Relaxed structures: GaAs0.25Sb0.75/AlAs0.3125Sb0.6875 on In0.8125Ga0.1875P(001)

Each layer is strained to the substrate's lattice, and an alloy is one quasirandom cell.

Bulk GaAs0.25Sb0.75, strained in its (001) plane (4 As, 16 Ga and 12 Sb atoms), relaxed in r2SCAN+rVV10:
32
Lattice="8.2038 0 0 0 8.2038 0 0 0 12.327" pbc="T T T"
Ga 0.001 4.005 0.687
Ga 4.1 3.991 0.711
Ga 0.083 0.092 0.78
Ga 4.01 0.106 0.799
As 2.031 0.065 2.283
Sb 6.163 0.051 2.295
Sb 6.168 4.047 2.287
Sb 2.035 4.067 2.282
Ga 2.046 6.26 3.712
Ga 1.968 1.974 3.843
Ga 6.151 6.151 3.804
Ga 6.251 2.049 3.941
As 0.029 2.034 5.365
Sb 4.087 2.037 5.372
Sb 0.019 6.167 5.361
Sb 4.078 6.17 5.365
Ga 0.018 3.993 6.849
Ga 0.002 0.106 6.869
Ga 4.088 4.089 6.942
Ga 4.103 0.013 6.964
Sb 2.03 0.053 8.501
Sb 6.176 0.052 8.5
Sb 2.03 4.042 8.503
Sb 6.175 4.046 8.5
Ga 2.034 6.15 9.985
Ga 6.168 6.164 10.008
Ga 2.05 2.046 10.183
Ga 6.151 2.032 10.2
As 0.014 2.027 11.589
As 4.085 2.027 11.59
Sb 0.015 6.171 11.583
Sb 4.085 6.169 11.578

Bulk AlAs0.3125Sb0.6875, strained in its (001) plane (16 Al, 5 As and 11 Sb atoms), relaxed in r2SCAN+rVV10:
32
Lattice="8.2038 0 0 0 8.2038 0 0 0 12.4029" pbc="T T T"
Al 0 4.115 0.795
Al 4.101 4.1 0.819
Al 3.975 0 0.904
Al 0.119 8.188 0.885
Sb 2.036 4.117 2.409
Sb 6.168 4.126 2.413
As 2.032 8.175 2.428
Sb 6.164 8.184 2.408
Al 1.958 1.953 3.878
Al 6.268 2.063 3.994
Al 2.044 6.236 3.966
Al 6.155 6.144 4.078
As 0.051 2.06 5.432
Sb 4.074 2.059 5.426
As 0.036 6.148 5.425
As 4.063 6.139 5.419
Al 0.013 8.203 6.793
Al 0.103 4.11 6.868
Al 4.098 8.096 6.879
Al 3.99 4.203 6.954
As 2.025 4.122 8.426
Sb 6.169 4.118 8.445
Sb 2.032 8.195 8.45
Sb 6.179 8.19 8.434
Al 2.05 2.164 9.93
Al 2.034 6.05 9.95
Al 6.149 2.035 10.053
Al 6.165 6.171 10.076
Sb 0.04 2.036 11.625
Sb 4.057 2.037 11.627
Sb 0.042 6.169 11.627
Sb 4.057 6.167 11.628

A superlattice of the two layers (24 Al, 15 As, 24 Ga and 33 Sb atoms), relaxed in r2SCAN:
96
Lattice="8.2038 0 0 0 8.2038 0 0 0 37.1033" pbc="T T T"
Ga 0.033 4.114 0.571
Ga 4.076 4.185 0.693
Ga 0.079 8.192 0.722
Ga 4.001 8.151 0.845
Sb 6.195 4.103 2.209
As 2 0.002 2.278
Sb 2.011 4.117 2.256
Sb 6.183 8.196 2.284
Ga 1.964 1.975 3.779
Ga 6.179 6.131 3.833
Ga 2.013 6.252 3.759
Ga 6.255 2.063 3.853
As 0.022 2.038 5.321
Sb 4.093 2.042 5.317
Sb 0.014 6.16 5.418
Sb 4.08 6.163 5.366
Ga 4.106 0.028 6.945
Ga 8.203 0.128 6.873
Ga 0.016 3.969 6.859
Ga 4.086 4.074 6.932
Sb 2.036 0.062 8.506
Sb 6.171 0.063 8.505
Sb 2.034 4.032 8.508
Sb 6.169 4.041 8.504
Ga 2.036 6.147 9.996
Ga 6.168 6.165 10.016
Ga 6.149 2.037 10.215
Ga 2.053 2.05 10.206
As 0.01 2.034 11.612
As 4.09 2.035 11.613
Sb 0.012 6.162 11.605
Sb 4.091 6.162 11.603
Ga 0.081 0.094 13.126
Ga 4.013 0.113 13.144
Ga 4.115 3.985 13.084
Ga 8.191 4 13.066
As 2.034 0.077 14.624
Sb 6.161 0.063 14.647
Sb 2.04 4.053 14.645
Sb 6.166 4.03 14.707
Ga 2.06 6.268 16.036
Ga 1.974 1.964 16.226
Ga 6.137 6.181 16.174
Ga 6.256 2.005 16.37
Sb 0.043 6.198 17.679
Sb 4.053 6.212 17.735
As 0.058 1.984 17.795
Sb 4.068 1.992 17.805
Al 0.038 4.028 19.157
Al 0.093 0.046 19.336
Al 4.075 4.117 19.305
Al 3.993 8.188 19.484
Sb 6.208 4.122 20.825
Sb 2.003 4.112 20.879
As 1.993 8.181 20.92
Sb 6.193 8.189 20.935
Al 1.951 1.958 22.372
Al 2.017 6.23 22.448
Al 6.275 2.093 22.478
Al 6.181 6.116 22.549
As 0.049 2.068 23.932
Sb 4.077 2.067 23.908
As 0.034 6.14 23.934
As 4.066 6.13 23.88
Al 0.012 0.001 25.294
Al 0.101 4.108 25.379
Al 3.992 4.206 25.443
Al 4.1 8.09 25.354
As 2.031 4.123 26.925
Sb 6.164 4.118 26.95
Sb 2.04 8.195 26.949
Sb 6.173 8.189 26.933
Al 2.051 2.171 28.437
Al 2.039 6.043 28.455
Al 6.148 2.034 28.56
Al 6.165 6.171 28.582
Sb 0.039 2.051 30.141
Sb 4.057 2.051 30.14
Sb 0.044 6.154 30.136
Sb 4.06 6.154 30.14
Al 8.186 4.12 31.747
Al 3.963 0.001 31.798
Al 4.117 4.101 31.763
Al 0.131 8.184 31.783
Sb 2.04 4.126 33.348
As 2.036 8.172 33.335
Sb 6.159 8.179 33.274
Sb 6.162 4.134 33.407
Al 1.954 1.943 34.794
Al 6.271 2.002 34.919
Al 2.059 6.251 34.909
Al 6.137 6.215 35.026
As 0.053 1.999 36.35
Sb 4.07 2.009 36.348
As 0.036 6.207 36.336
As 4.06 6.219 36.399
